Relaxed structures from a DFT study of an adlayer of CH on Si/Ti-terminated Ti5Si3(0001)

They can include metastable forms and reference structures, such as a clean host or a free molecule. Learned potentials proposed many of the starting structures, and made any amorphous part.

A slab (C4H4Si36Ti54, net moment 1.1 μB), relaxed in rev-vdW-DF2 with the first 48 atoms held:
98
Lattice="12.894 0 0 -6.447 11.1665 0 0 0 22.5" pbc="T T F"
Si 6.447 0.807 6
Si 2.525 1.458 6
Si 10.369 1.458 6
Ti 0 1.858 6
Ti 4.838 2.793 6
Ti 8.056 2.793 6
Si 0 4.529 6
Si 3.922 5.18 6
Si 8.972 5.18 6
Ti 6.447 5.58 6
Ti -1.609 6.515 6
Ti 1.609 6.515 6
Si 6.447 8.251 6
Si -2.525 8.902 6
Si 2.525 8.902 6
Ti 0 9.303 6
Ti -4.838 10.237 6
Ti 4.838 10.237 6
Ti 4.298 0 7.276
Ti 8.596 0 7.276
Ti -2.149 3.722 7.276
Ti 2.149 3.722 7.276
Ti -4.298 7.444 7.276
Ti 4.298 7.444 7.276
Ti 1.609 0.929 8.552
Ti 11.285 0.929 8.552
Ti 6.447 1.864 8.552
Si 3.922 2.264 8.552
Si 8.972 2.264 8.552
Si 0 2.915 8.552
Ti 4.838 4.651 8.552
Ti 8.056 4.651 8.552
Ti 0 5.586 8.552
Si -2.525 5.987 8.552
Si 2.525 5.987 8.552
Si 6.447 6.637 8.552
Ti -1.609 8.373 8.552
Ti 1.609 8.373 8.552
Ti 6.447 9.308 8.552
Si -3.922 9.709 8.552
Si 3.922 9.709 8.552
Si 0 10.36 8.552
Ti 4.298 0 9.829
Ti 8.596 0 9.829
Ti -2.149 3.722 9.829
Ti 2.149 3.722 9.829
Ti -4.298 7.444 9.829
Ti 4.298 7.444 9.829
Ti 0.002 1.835 11.043
Ti 8.043 2.786 11.04
Si 3.922 5.184 11.024
Ti 6.454 5.537 11.014
Ti -0.035 9.274 11.029
Si 6.445 0.755 11.092
Si 2.542 1.491 11.071
Ti 4.885 2.811 11.079
Si 0.011 4.48 11.106
Si 8.994 5.197 11.146
Ti -1.567 6.542 11.087
Ti 1.606 6.497 11.066
Si 6.448 8.193 11.074
Si -2.577 8.943 11.089
Si 2.501 8.887 11.141
Ti 4.798 10.186 11.106
Ti -4.906 10.271 11.075
Si 10.347 1.464 11.222
Ti 4.213 0.102 12.548
Ti 2.274 3.756 12.545
Ti 4.26 7.383 12.471
Ti 2.131 11.092 12.52
Ti -2.15 3.818 12.559
Ti -4.252 7.489 12.558
Ti 11.606 0.689 13.509
Ti 6.575 1.812 13.489
Ti 7.821 4.458 13.509
Ti 4.864 4.756 13.467
Ti 0.008 5.557 13.49
Si 6.492 6.626 13.538
Ti 1.271 8.261 13.51
Ti 6.341 9.255 13.458
Ti 1.687 1.097 13.551
Si 9.093 2.186 13.556
Si 0.007 2.929 13.557
Ti -1.75 8.519 13.557
Si -0.068 10.395 13.582
Si 2.472 6.048 13.704
Si -2.459 6.077 13.749
Si 3.775 9.58 13.685
Si -4.101 9.829 13.706
Si 4.118 2.378 13.758
C 3.126 7.792 14.356
C 5.774 3.318 14.586
C -0.806 7.057 14.591
C -5.731 10.76 14.553
H 3.502 7.688 15.383
H 5.781 3.362 15.694
H -0.797 7.094 15.699
H -5.693 10.862 15.659

A slab (C6H6Si36Ti54, net moment 1.1 μB), relaxed in rev-vdW-DF2 with the first 48 atoms held:
102
Lattice="12.894 0 0 -6.447 11.1665 0 0 0 22.5" pbc="T T F"
Si 6.447 0.807 6
Si 2.525 1.458 6
Si 10.369 1.458 6
Ti 0 1.858 6
Ti 4.838 2.793 6
Ti 8.056 2.793 6
Si 0 4.529 6
Si 3.922 5.18 6
Si 8.972 5.18 6
Ti 6.447 5.58 6
Ti -1.609 6.515 6
Ti 1.609 6.515 6
Si 6.447 8.251 6
Si -2.525 8.902 6
Si 2.525 8.902 6
Ti 0 9.303 6
Ti -4.838 10.237 6
Ti 4.838 10.237 6
Ti 4.298 0 7.276
Ti 8.596 0 7.276
Ti -2.149 3.722 7.276
Ti 2.149 3.722 7.276
Ti -4.298 7.444 7.276
Ti 4.298 7.444 7.276
Ti 1.609 0.929 8.552
Ti 11.285 0.929 8.552
Ti 6.447 1.864 8.552
Si 3.922 2.264 8.552
Si 8.972 2.264 8.552
Si 0 2.915 8.552
Ti 4.838 4.651 8.552
Ti 8.056 4.651 8.552
Ti 0 5.586 8.552
Si -2.525 5.987 8.552
Si 2.525 5.987 8.552
Si 6.447 6.637 8.552
Ti -1.609 8.373 8.552
Ti 1.609 8.373 8.552
Ti 6.447 9.308 8.552
Si -3.922 9.709 8.552
Si 3.922 9.709 8.552
Si 0 10.36 8.552
Ti 4.298 0 9.829
Ti 8.596 0 9.829
Ti -2.149 3.722 9.829
Ti 2.149 3.722 9.829
Ti -4.298 7.444 9.829
Ti 4.298 7.444 9.829
Si 10.415 1.431 11.012
Ti 0.05 1.82 10.995
Ti 4.895 2.769 10.995
Si 3.969 5.153 11.012
Ti 6.497 5.543 10.995
Ti -1.552 6.491 10.995
Si -2.478 8.875 11.012
Ti 0.05 9.265 10.995
Ti 4.895 10.213 10.995
Si 6.445 0.724 11.149
Si 2.595 1.501 11.149
Ti 8.028 2.809 11.117
Si -0.002 4.447 11.149
Si 9.042 5.223 11.149
Ti 1.581 6.531 11.117
Si 6.445 8.169 11.149
Si 2.595 8.945 11.149
Ti -4.866 10.253 11.117
Ti 8.729 0.302 12.633
Ti 10.55 3.457 12.632
Ti 2.282 4.024 12.633
Ti 4.103 7.179 12.633
Ti -4.165 7.746 12.633
Ti -2.344 10.901 12.633
Ti 11.69 0.695 13.433
Ti 5.244 4.417 13.432
Ti -1.203 8.139 13.432
Ti 1.579 1.171 13.526
Ti 6.223 1.769 13.527
Si 3.846 2.2 13.461
Si 0.017 3.014 13.461
Ti 8.026 4.893 13.527
Ti -0.224 5.491 13.527
Si -2.601 5.922 13.461
Si 6.464 6.736 13.461
Ti 1.579 8.615 13.526
Ti 6.223 9.214 13.527
Si 3.846 9.644 13.461
Si 0.017 10.458 13.461
Si 8.506 2.534 13.828
Si 2.059 6.256 13.828
Si -4.388 9.978 13.829
C 10.051 1.641 14.108
C 3.604 5.363 14.108
C -2.842 9.085 14.108
C 7.021 3.391 14.637
C 0.574 7.113 14.637
C -5.873 10.835 14.637
H 10.344 1.468 15.172
H 3.898 5.189 15.172
H -2.548 8.912 15.171
H 6.933 3.445 15.739
H 0.486 7.168 15.739
H -5.962 10.89 15.739

A slab (C6H6Si36Ti54, net moment 1.3 μB), relaxed in rev-vdW-DF2 with the first 48 atoms held:
102
Lattice="12.894 0 0 -6.447 11.1665 0 0 0 22.5" pbc="T T F"
Si 6.447 0.807 6
Si 2.525 1.458 6
Si 10.369 1.458 6
Ti 0 1.858 6
Ti 4.838 2.793 6
Ti 8.056 2.793 6
Si 0 4.529 6
Si 3.922 5.18 6
Si 8.972 5.18 6
Ti 6.447 5.58 6
Ti -1.609 6.515 6
Ti 1.609 6.515 6
Si 6.447 8.251 6
Si -2.525 8.902 6
Si 2.525 8.902 6
Ti 0 9.303 6
Ti -4.838 10.237 6
Ti 4.838 10.237 6
Ti 4.298 0 7.276
Ti 8.596 0 7.276
Ti -2.149 3.722 7.276
Ti 2.149 3.722 7.276
Ti -4.298 7.444 7.276
Ti 4.298 7.444 7.276
Ti 1.609 0.929 8.552
Ti 11.285 0.929 8.552
Ti 6.447 1.864 8.552
Si 3.922 2.264 8.552
Si 8.972 2.264 8.552
Si 0 2.915 8.552
Ti 4.838 4.651 8.552
Ti 8.056 4.651 8.552
Ti 0 5.586 8.552
Si -2.525 5.987 8.552
Si 2.525 5.987 8.552
Si 6.447 6.637 8.552
Ti -1.609 8.373 8.552
Ti 1.609 8.373 8.552
Ti 6.447 9.308 8.552
Si -3.922 9.709 8.552
Si 3.922 9.709 8.552
Si 0 10.36 8.552
Ti 4.298 0 9.829
Ti 8.596 0 9.829
Ti -2.149 3.722 9.829
Ti 2.149 3.722 9.829
Ti -4.298 7.444 9.829
Ti 4.298 7.444 9.829
Si 10.426 1.432 11.006
Ti 0.051 1.815 10.984
Ti 4.891 2.784 11.002
Si 3.963 5.165 11.009
Ti 6.495 5.532 10.993
Ti -1.555 6.489 11.028
Ti 4.915 10.214 10.981
Si 6.453 0.755 11.128
Si 2.586 1.519 11.107
Ti 8.064 2.793 11.13
Si 9.04 5.206 11.131
Ti 1.559 6.552 11.098
Si 6.442 8.161 11.128
Si -2.513 8.879 11.067
Ti 0.026 9.289 11.104
Ti -4.888 10.27 11.102
Si 0.004 4.44 11.168
Si 2.582 8.977 11.241
Ti -4.249 7.597 12.532
Ti -2.342 11.055 12.476
Ti 10.623 3.454 12.628
Ti 4.137 7.184 12.606
Ti 8.791 0.264 12.661
Ti 2.315 4.057 12.654
Ti 11.752 0.67 13.435
Ti -1.254 8.039 13.376
Si 3.959 9.6 13.429
Ti 1.68 1.023 13.501
Si 3.911 2.23 13.462
Si 0.109 2.951 13.469
Ti 5.221 4.42 13.483
Ti 7.996 4.848 13.497
Si -2.626 5.899 13.518
Si 6.441 6.691 13.47
Ti 6.396 9.215 13.5
Ti 6.32 1.613 13.585
Ti -0.221 5.438 13.572
Si 2.048 6.391 13.729
Ti 1.511 8.88 13.721
Si 8.569 2.531 13.8
Si -4.088 9.789 13.827
Si -0.51 10.285 13.861
C 10.11 1.625 14.086
C 3.557 5.427 14.104
C 1.094 11.012 14.352
C 7.052 3.329 14.621
C 0.543 7.15 14.562
C -5.696 10.743 14.617
H 10.406 1.439 15.15
H 3.814 5.293 15.182
H 7.831 0.006 15.406
H 6.958 3.359 15.724
H 0.455 7.188 15.669
H -5.75 10.757 15.724

A slab (C6H6Si36Ti54, net moment 1.1 μB), relaxed in rev-vdW-DF2 with the first 48 atoms held:
102
Lattice="12.894 0 0 -6.447 11.1665 0 0 0 22.5" pbc="T T F"
Si 6.447 0.807 6
Si 2.525 1.458 6
Si 10.369 1.458 6
Ti 0 1.858 6
Ti 4.838 2.793 6
Ti 8.056 2.793 6
Si 0 4.529 6
Si 3.922 5.18 6
Si 8.972 5.18 6
Ti 6.447 5.58 6
Ti -1.609 6.515 6
Ti 1.609 6.515 6
Si 6.447 8.251 6
Si -2.525 8.902 6
Si 2.525 8.902 6
Ti 0 9.303 6
Ti -4.838 10.237 6
Ti 4.838 10.237 6
Ti 4.298 0 7.276
Ti 8.596 0 7.276
Ti -2.149 3.722 7.276
Ti 2.149 3.722 7.276
Ti -4.298 7.444 7.276
Ti 4.298 7.444 7.276
Ti 1.609 0.929 8.552
Ti 11.285 0.929 8.552
Ti 6.447 1.864 8.552
Si 3.922 2.264 8.552
Si 8.972 2.264 8.552
Si 0 2.915 8.552
Ti 4.838 4.651 8.552
Ti 8.056 4.651 8.552
Ti 0 5.586 8.552
Si -2.525 5.987 8.552
Si 2.525 5.987 8.552
Si 6.447 6.637 8.552
Ti -1.609 8.373 8.552
Ti 1.609 8.373 8.552
Ti 6.447 9.308 8.552
Si -3.922 9.709 8.552
Si 3.922 9.709 8.552
Si 0 10.36 8.552
Ti 4.298 0 9.829
Ti 8.596 0 9.829
Ti -2.149 3.722 9.829
Ti 2.149 3.722 9.829
Ti -4.298 7.444 9.829
Ti 4.298 7.444 9.829
Ti -0.048 1.856 11.044
Si -0.004 4.501 11.049
Ti 1.578 6.501 10.989
Si 2.518 8.866 11.023
Ti -0.019 9.331 11.049
Ti -4.884 10.226 11.043
Si 2.476 1.447 11.069
Ti 4.79 2.81 11.052
Ti 8.003 2.812 11.06
Si 3.873 5.234 11.111
Si 8.988 5.182 11.084
Ti 6.433 5.522 11.07
Ti -1.555 6.566 11.082
Si 6.455 8.187 11.143
Si -2.568 8.948 11.11
Ti 4.886 10.266 11.068
Si 6.43 0.786 11.216
Si 10.309 1.487 11.178
Ti 2.161 3.661 12.439
Ti 4.197 0.142 12.499
Ti -2.123 3.895 12.536
Ti -4.215 7.337 12.552
Ti 2.312 10.854 12.613
Ti 4.241 7.646 12.685
Ti 1.209 0.718 13.444
Ti 0.075 5.566 13.436
Si 8.674 1.997 13.506
Si 0.076 2.988 13.541
Ti 4.713 4.619 13.5
Si 2.52 5.945 13.488
Ti 1.197 8.157 13.466
Ti -1.605 8.54 13.506
Si -3.877 9.72 13.549
Ti 6.222 2.206 13.56
Ti 8.297 4.502 13.627
Ti 6.681 9.079 13.642
Si -0.074 10.547 13.562
Ti 11.18 1.349 13.698
Si 6.488 6.421 13.688
Si 4.421 10.024 13.685
Si 3.74 2.268 13.767
Si -2.321 6.157 13.775
C 2.894 9.099 14.061
C 7.532 0.7 14.319
C 9.906 3.025 14.338
C 6.463 4.516 14.544
C 5.894 10.874 14.52
C -0.719 7.056 14.612
H 2.61 8.951 15.135
H 7.796 0.466 15.363
H 10.059 3.2 15.416
H 6.606 4.499 15.648
H 5.987 10.844 15.63
H -0.679 7.05 15.719

A slab (C6H6Si36Ti54, net moment 1.1 μB), relaxed in rev-vdW-DF2 with the first 48 atoms held:
102
Lattice="12.894 0 0 -6.447 11.1665 0 0 0 22.5" pbc="T T F"
Si 6.447 0.807 6
Si 2.525 1.458 6
Si 10.369 1.458 6
Ti 0 1.858 6
Ti 4.838 2.793 6
Ti 8.056 2.793 6
Si 0 4.529 6
Si 3.922 5.18 6
Si 8.972 5.18 6
Ti 6.447 5.58 6
Ti -1.609 6.515 6
Ti 1.609 6.515 6
Si 6.447 8.251 6
Si -2.525 8.902 6
Si 2.525 8.902 6
Ti 0 9.303 6
Ti -4.838 10.237 6
Ti 4.838 10.237 6
Ti 4.298 0 7.276
Ti 8.596 0 7.276
Ti -2.149 3.722 7.276
Ti 2.149 3.722 7.276
Ti -4.298 7.444 7.276
Ti 4.298 7.444 7.276
Ti 1.609 0.929 8.552
Ti 11.285 0.929 8.552
Ti 6.447 1.864 8.552
Si 3.922 2.264 8.552
Si 8.972 2.264 8.552
Si 0 2.915 8.552
Ti 4.838 4.651 8.552
Ti 8.056 4.651 8.552
Ti 0 5.586 8.552
Si -2.525 5.987 8.552
Si 2.525 5.987 8.552
Si 6.447 6.637 8.552
Ti -1.609 8.373 8.552
Ti 1.609 8.373 8.552
Ti 6.447 9.308 8.552
Si -3.922 9.709 8.552
Si 3.922 9.709 8.552
Si 0 10.36 8.552
Ti 4.298 0 9.829
Ti 8.596 0 9.829
Ti -2.149 3.722 9.829
Ti 2.149 3.722 9.829
Ti -4.298 7.444 9.829
Ti 4.298 7.444 9.829
Ti -0.049 1.857 11.046
Si -0.004 4.502 11.048
Ti 1.578 6.502 10.99
Si 2.518 8.866 11.023
Ti -0.019 9.329 11.049
Ti -4.883 10.227 11.043
Si 2.477 1.448 11.07
Ti 4.792 2.809 11.051
Ti 8.002 2.812 11.061
Si 3.873 5.234 11.11
Si 8.988 5.182 11.084
Ti 6.433 5.523 11.071
Ti -1.556 6.567 11.081
Si 6.455 8.188 11.142
Si -2.568 8.948 11.109
Ti 4.887 10.267 11.066
Si 6.431 0.785 11.215
Si 10.309 1.487 11.177
Ti 2.16 3.664 12.438
Ti 4.199 0.141 12.499
Ti -2.123 3.897 12.537
Ti -4.215 7.338 12.553
Ti 2.31 10.857 12.611
Ti 4.243 7.646 12.684
Ti 1.209 0.72 13.445
Ti 0.076 5.569 13.436
Si 8.673 1.996 13.508
Si 0.076 2.989 13.542
Ti 4.715 4.619 13.499
Si 2.522 5.946 13.489
Ti 1.199 8.159 13.465
Ti -1.605 8.54 13.505
Ti 6.22 2.198 13.559
Ti 8.295 4.502 13.626
Ti 6.681 9.08 13.64
Si -3.877 9.722 13.55
Si -0.074 10.548 13.565
Ti 11.18 1.352 13.698
Si 6.488 6.423 13.691
Si 4.421 10.026 13.681
Si 3.738 2.27 13.764
Si -2.32 6.158 13.775
C 2.895 9.101 14.06
C 7.533 0.699 14.323
C 9.903 3.029 14.337
C 6.462 4.522 14.549
C 5.893 10.874 14.518
C -0.718 7.057 14.612
H 2.611 8.953 15.134
H 7.8 0.463 15.366
H 10.059 3.2 15.415
H 5.986 10.841 15.628
H 6.615 4.504 15.651
H -0.678 7.052 15.718

A slab (C9H9Si36Ti54, net moment 1.1 μB), relaxed in rev-vdW-DF2 with the first 48 atoms held:
108
Lattice="12.894 0 0 -6.447 11.1665 0 0 0 22.5" pbc="T T F"
Si 6.447 0.807 6
Si 2.525 1.458 6
Si 10.369 1.458 6
Ti 0 1.858 6
Ti 4.838 2.793 6
Ti 8.056 2.793 6
Si 0 4.529 6
Si 3.922 5.18 6
Si 8.972 5.18 6
Ti 6.447 5.58 6
Ti -1.609 6.515 6
Ti 1.609 6.515 6
Si 6.447 8.251 6
Si -2.525 8.902 6
Si 2.525 8.902 6
Ti 0 9.303 6
Ti -4.838 10.237 6
Ti 4.838 10.237 6
Ti 4.298 0 7.276
Ti 8.596 0 7.276
Ti -2.149 3.722 7.276
Ti 2.149 3.722 7.276
Ti -4.298 7.444 7.276
Ti 4.298 7.444 7.276
Ti 1.609 0.929 8.552
Ti 11.285 0.929 8.552
Ti 6.447 1.864 8.552
Si 3.922 2.264 8.552
Si 8.972 2.264 8.552
Si 0 2.915 8.552
Ti 4.838 4.651 8.552
Ti 8.056 4.651 8.552
Ti 0 5.586 8.552
Si -2.525 5.987 8.552
Si 2.525 5.987 8.552
Si 6.447 6.637 8.552
Ti -1.609 8.373 8.552
Ti 1.609 8.373 8.552
Ti 6.447 9.308 8.552
Si -3.922 9.709 8.552
Si 3.922 9.709 8.552
Si 0 10.36 8.552
Ti 4.298 0 9.829
Ti 8.596 0 9.829
Ti -2.149 3.722 9.829
Ti 2.149 3.722 9.829
Ti -4.298 7.444 9.829
Ti 4.298 7.444 9.829
Si 10.416 1.417 10.995
Ti 0.053 1.796 10.995
Ti 4.917 2.754 10.993
Si 3.969 5.139 10.996
Ti 6.5 5.519 10.994
Ti -1.531 6.477 10.993
Si -2.478 8.861 10.995
Ti 0.053 9.242 10.996
Ti 4.917 10.198 10.994
Ti 8.028 2.814 11.119
Ti 1.58 6.537 11.118
Ti -4.867 10.259 11.119
Si 6.46 0.715 11.193
Si 2.583 1.531 11.187
Si 0.012 4.436 11.193
Si 9.03 5.253 11.187
Si 6.459 8.158 11.194
Si 2.583 8.976 11.187
Ti 10.513 3.495 12.511
Ti 4.066 7.219 12.511
Ti -2.381 10.94 12.511
Ti 8.779 0.274 12.685
Ti 2.33 3.996 12.684
Ti -4.116 7.718 12.685
Ti 11.687 0.572 13.413
Si 3.969 2.131 13.447
Si -0.253 2.864 13.363
Ti 5.24 4.295 13.413
Si -2.478 5.853 13.447
Si 6.194 6.588 13.364
Ti -1.206 8.015 13.412
Si 3.969 9.575 13.447
Si -0.254 10.31 13.367
Ti 1.6 1.383 13.711
Ti 6.352 1.602 13.678
Ti 8.047 5.105 13.71
Ti -0.095 5.322 13.68
Ti 1.6 8.828 13.711
Ti 6.352 9.045 13.679
Si 8.576 2.638 13.761
Si 2.127 6.36 13.758
Si -4.318 10.082 13.761
C 10.101 1.668 14.108
C 3.653 5.39 14.109
C -2.793 9.11 14.11
C 1.108 3.523 14.368
C 7.555 7.246 14.368
C 1.109 10.968 14.369
C 7.056 3.416 14.582
C 0.608 7.138 14.58
C -5.838 10.86 14.582
H 10.352 1.538 15.187
H 3.901 5.263 15.189
H -2.547 8.983 15.191
H 1.18 3.611 15.466
H 7.628 7.334 15.466
H 1.183 11.058 15.466
H 6.959 3.444 15.69
H 0.513 7.166 15.687
H -5.934 10.89 15.69

A slab (C9H9Si36Ti54, net moment 1.1 μB), relaxed in rev-vdW-DF2 with the first 48 atoms held:
108
Lattice="12.894 0 0 -6.447 11.1665 0 0 0 22.5" pbc="T T F"
Si 6.447 0.807 6
Si 2.525 1.458 6
Si 10.369 1.458 6
Ti 0 1.858 6
Ti 4.838 2.793 6
Ti 8.056 2.793 6
Si 0 4.529 6
Si 3.922 5.18 6
Si 8.972 5.18 6
Ti 6.447 5.58 6
Ti -1.609 6.515 6
Ti 1.609 6.515 6
Si 6.447 8.251 6
Si -2.525 8.902 6
Si 2.525 8.902 6
Ti 0 9.303 6
Ti -4.838 10.237 6
Ti 4.838 10.237 6
Ti 4.298 0 7.276
Ti 8.596 0 7.276
Ti -2.149 3.722 7.276
Ti 2.149 3.722 7.276
Ti -4.298 7.444 7.276
Ti 4.298 7.444 7.276
Ti 1.609 0.929 8.552
Ti 11.285 0.929 8.552
Ti 6.447 1.864 8.552
Si 3.922 2.264 8.552
Si 8.972 2.264 8.552
Si 0 2.915 8.552
Ti 4.838 4.651 8.552
Ti 8.056 4.651 8.552
Ti 0 5.586 8.552
Si -2.525 5.987 8.552
Si 2.525 5.987 8.552
Si 6.447 6.637 8.552
Ti -1.609 8.373 8.552
Ti 1.609 8.373 8.552
Ti 6.447 9.308 8.552
Si -3.922 9.709 8.552
Si 3.922 9.709 8.552
Si 0 10.36 8.552
Ti 4.298 0 9.829
Ti 8.596 0 9.829
Ti -2.149 3.722 9.829
Ti 2.149 3.722 9.829
Ti -4.298 7.444 9.829
Ti 4.298 7.444 9.829
Si 10.417 1.423 11.008
Ti 0.069 1.781 10.956
Ti 4.929 2.761 10.972
Si 3.959 5.132 11.004
Ti 6.497 5.528 10.991
Ti -1.522 6.501 10.958
Si -2.471 8.891 10.996
Ti 0.059 9.256 10.998
Ti 4.89 10.198 11.02
Si 6.467 0.714 11.136
Ti 8.035 2.813 11.118
Ti 1.584 6.524 11.112
Si 2.592 8.942 11.128
Ti -4.876 10.264 11.098
Si 2.603 1.514 11.21
Si -0.02 4.437 11.239
Si 9.025 5.263 11.231
Si 6.434 8.167 11.194
Ti 8.783 0.272 12.649
Ti 10.515 3.55 12.59
Ti 4.025 7.162 12.584
Ti -4.208 7.793 12.635
Ti -2.263 10.91 12.602
Ti 2.265 3.941 12.657
Si -0.201 2.835 13.245
Si -2.529 6.154 13.25
Si 6.256 6.585 13.334
Ti 11.664 0.57 13.427
Si 3.925 2.149 13.401
Ti 5.203 4.322 13.429
Ti -1.128 8.225 13.421
Ti 6.28 1.768 13.498
Ti 1.627 8.61 13.536
Si 3.916 9.569 13.503
Si 0.083 10.467 13.474
Ti 1.591 1.377 13.735
Ti 6.321 9.037 13.708
Si -4.344 10.102 13.729
Si 8.538 2.591 13.776
Ti 8.168 5.116 13.837
Si 1.995 6.2 13.751
Ti -0.351 5.233 13.885
C 10.044 1.608 14.111
C 3.576 5.346 14.103
C -2.805 9.169 14.085
C 1.07 3.499 14.368
C -2.458 4.737 14.395
C 7.586 7.241 14.391
C 7.053 3.432 14.603
C 0.543 7.078 14.582
C -5.863 10.858 14.58
H 10.334 1.525 15.186
H 3.83 5.193 15.18
H -2.581 8.98 15.162
H 1.085 3.59 15.469
H -2.621 4.691 15.487
H 7.613 7.343 15.491
H 6.926 3.409 15.706
H 0.499 7.171 15.689
H -5.921 10.906 15.69

A slab (C9H9Si36Ti54, net moment 1 μB), relaxed in rev-vdW-DF2 with the first 48 atoms held:
108
Lattice="12.894 0 0 -6.447 11.1665 0 0 0 22.5" pbc="T T F"
Si 6.447 0.807 6
Si 2.525 1.458 6
Si 10.369 1.458 6
Ti 0 1.858 6
Ti 4.838 2.793 6
Ti 8.056 2.793 6
Si 0 4.529 6
Si 3.922 5.18 6
Si 8.972 5.18 6
Ti 6.447 5.58 6
Ti -1.609 6.515 6
Ti 1.609 6.515 6
Si 6.447 8.251 6
Si -2.525 8.902 6
Si 2.525 8.902 6
Ti 0 9.303 6
Ti -4.838 10.237 6
Ti 4.838 10.237 6
Ti 4.298 0 7.276
Ti 8.596 0 7.276
Ti -2.149 3.722 7.276
Ti 2.149 3.722 7.276
Ti -4.298 7.444 7.276
Ti 4.298 7.444 7.276
Ti 1.609 0.929 8.552
Ti 11.285 0.929 8.552
Ti 6.447 1.864 8.552
Si 3.922 2.264 8.552
Si 8.972 2.264 8.552
Si 0 2.915 8.552
Ti 4.838 4.651 8.552
Ti 8.056 4.651 8.552
Ti 0 5.586 8.552
Si -2.525 5.987 8.552
Si 2.525 5.987 8.552
Si 6.447 6.637 8.552
Ti -1.609 8.373 8.552
Ti 1.609 8.373 8.552
Ti 6.447 9.308 8.552
Si -3.922 9.709 8.552
Si 3.922 9.709 8.552
Si 0 10.36 8.552
Ti 4.298 0 9.829
Ti 8.596 0 9.829
Ti -2.149 3.722 9.829
Ti 2.149 3.722 9.829
Ti -4.298 7.444 9.829
Ti 4.298 7.444 9.829
Si 10.415 1.413 11.002
Ti 0.055 1.815 10.984
Ti 4.927 2.783 10.992
Si 3.956 5.163 11.008
Ti 6.473 5.554 11.006
Si -2.454 8.874 10.979
Ti 0.074 9.255 11.028
Ti 4.924 10.2 10.965
Ti 8.041 2.767 11.131
Si 9.001 5.19 11.093
Ti -1.622 6.452 11.066
Ti 1.553 6.553 11.092
Si 6.481 8.175 11.129
Ti -4.889 10.294 11.111
Si 6.449 0.714 11.158
Si 2.588 1.552 11.201
Si -0.017 4.454 11.217
Si 2.605 8.953 11.227
Ti -2.399 10.952 12.524
Ti 8.744 0.203 12.628
Ti 10.446 3.488 12.553
Ti 4.222 7.165 12.629
Ti -4.104 7.841 12.643
Ti 2.282 4.01 12.679
Si -0.266 2.88 13.331
Ti 11.697 0.568 13.381
Si 3.943 2.193 13.415
Ti 5.229 4.42 13.44
Ti -1.183 7.995 13.365
Si 3.938 9.569 13.414
Si -0.306 10.314 13.438
Ti 8.005 4.718 13.457
Si 6.608 6.705 13.538
Ti 6.315 9.207 13.507
Ti 6.306 1.613 13.609
Si -2.623 5.873 13.597
Ti 1.593 1.407 13.73
Ti -0.172 5.323 13.736
Si 2.076 6.383 13.676
Ti 1.573 8.855 13.745
Si -4.321 10.105 13.805
Si 8.578 2.429 13.873
C 10.131 1.562 14.136
C 3.601 5.44 14.072
C -2.78 9.14 14.081
C 8.477 6.467 14.311
C 1.064 3.561 14.367
C 1.103 10.977 14.368
C 7.059 3.267 14.648
C 0.592 7.143 14.562
C -5.852 10.886 14.602
H 10.447 1.375 15.191
H 3.819 5.269 15.155
H -2.51 8.973 15.15
H 8.59 6.908 15.308
H 1.129 3.639 15.467
H 1.222 11.106 15.456
H 6.989 3.438 15.738
H 0.537 7.177 15.673
H -5.982 10.891 15.704
